Relaxed structures: GaAs0.6875Sb0.3125/Al0.875Ga0.125As0.3125Sb0.6875 on GaAs0.6875Sb0.3125(001)

Each layer is strained to the substrate's lattice, and an alloy is one quasirandom cell.

Bulk Al0.875Ga0.125As0.3125Sb0.6875, strained in its (001) plane (14 Al, 5 As, 2 Ga and 11 Sb atoms), relaxed in r2SCAN+rVV10:
32
Lattice="8.1939 0 0 0 8.1939 0 0 0 12.3931" pbc="T T T"
Al 4.113 4.089 0.772
Al 8.183 4.104 0.794
Al 3.989 0.012 0.899
Al 0.115 8.192 0.918
As 2.069 0.026 2.426
Sb 6.134 0.016 2.399
Sb 2.066 4.082 2.405
Sb 6.133 4.073 2.411
Al 2.153 6.255 3.898
Al 2.06 1.948 3.984
Al 6.037 6.146 3.973
Al 6.142 2.037 4.057
As 0.012 1.995 5.416
As 4.092 2.018 5.429
Sb 0.01 6.176 5.421
As 4.085 6.181 5.434
Al 0.012 3.984 6.845
Ga 4.081 4.097 6.797
Al 4.178 0.005 6.882
Al 8.099 0.091 6.973
Sb 2.065 0.011 8.446
As 6.116 0.021 8.416
Sb 2.062 4.084 8.442
Sb 6.128 4.087 8.432
Al 6.144 6.274 9.932
Al 6.128 1.93 9.958
Ga 2.049 6.146 10.022
Al 2.065 2.047 10.055
Sb 4.116 2.005 11.623
Sb 8.177 2.01 11.62
Sb 4.106 6.19 11.605
Sb 8.185 6.189 11.604

A superlattice of the two layers (22 Al, 27 As, 26 Ga and 21 Sb atoms), relaxed in r2SCAN:
96
Lattice="8.1939 0 0 0 8.1939 0 0 0 35.9693" pbc="T T T"
Ga 4.003 0.004 0.646
Ga 0.096 0.087 0.725
Ga 4.062 4.085 0.723
Ga 0.029 4.018 0.798
As 2.072 0.014 2.158
Sb 6.125 0.01 2.17
As 2.066 4.078 2.2
As 6.124 4.075 2.161
Ga 2.073 2.027 3.59
Ga 2.058 6.161 3.57
Ga 6.119 2.132 3.674
Ga 6.136 6.051 3.651
As 0.026 2.048 4.996
As 4.067 2.05 5.046
As 0.027 6.143 4.997
As 4.07 6.143 5.044
Ga 0.005 0.001 6.423
Ga 0.094 4.095 6.369
Ga 3.996 4.083 6.422
Ga 4.094 0.016 6.471
As 2.029 0.016 7.87
As 6.169 0.028 7.87
As 2.022 4.078 7.862
Sb 6.164 4.087 7.886
Ga 2.043 6.128 9.224
Ga 1.974 2.064 9.314
Ga 6.148 6.257 9.331
Ga 6.247 1.958 9.418
Sb 4.077 2.046 10.885
As 0.044 2.053 10.875
Sb 0.033 6.147 10.869
Sb 4.062 6.141 10.878
Ga 0.119 0.092 12.351
Ga 8.19 4.016 12.415
Ga 4.114 4.091 12.512
Ga 3.967 8.191 12.456
As 2.014 0.016 13.903
Sb 6.168 0.011 13.853
As 2.029 4.081 13.857
As 6.175 4.076 13.917
Ga 2.036 2.063 15.29
Ga 2.022 6.129 15.272
Ga 6.158 2.102 15.4
Ga 6.176 6.082 15.375
As 4.055 2.048 16.715
As 4.059 6.144 16.714
As 0.043 2.049 16.773
As 0.044 6.143 16.771
Al 4 0.015 18.132
Al 0.043 4.097 18.148
Al 4.055 4.082 18.087
Al 0.108 8.193 18.192
As 2.081 0.025 19.697
Sb 6.125 0.017 19.678
Sb 6.122 4.068 19.693
Sb 2.076 4.082 19.791
Al 2.158 6.282 21.224
Al 2.065 1.922 21.309
Al 6.031 6.145 21.267
Al 6.137 2.035 21.356
As 0.005 1.987 22.738
Sb 0.002 6.183 22.739
As 4.098 2.009 22.759
As 4.093 6.188 22.76
Ga 4.081 4.097 24.135
Al 4.18 0.004 24.226
Al 0.012 3.984 24.171
Al 8.097 0.089 24.31
Sb 2.064 0.012 25.801
As 6.118 0.021 25.763
Sb 2.058 4.082 25.791
Sb 6.133 4.087 25.78
Al 6.128 1.925 27.312
Al 6.143 6.279 27.287
Al 2.065 2.047 27.425
Ga 2.049 6.144 27.391
Sb 4.124 1.994 28.996
Sb 8.169 2.002 28.993
Sb 4.115 6.197 28.98
Sb 8.176 6.199 28.977
Al 4.145 4.086 30.533
Al 8.148 4.105 30.553
Al 3.993 0.011 30.699
Al 0.111 8.193 30.711
Sb 2.062 4.079 32.111
As 2.064 0.028 32.234
Sb 6.137 0.017 32.228
Sb 6.132 4.075 32.23
Al 2.145 6.204 33.656
Al 2.051 2.003 33.753
Al 6.023 6.146 33.817
Al 6.147 2.042 33.901
As 0.045 2.062 35.242
As 4.053 2.056 35.227
Sb 0.036 6.135 35.226
As 4.033 6.134 35.238
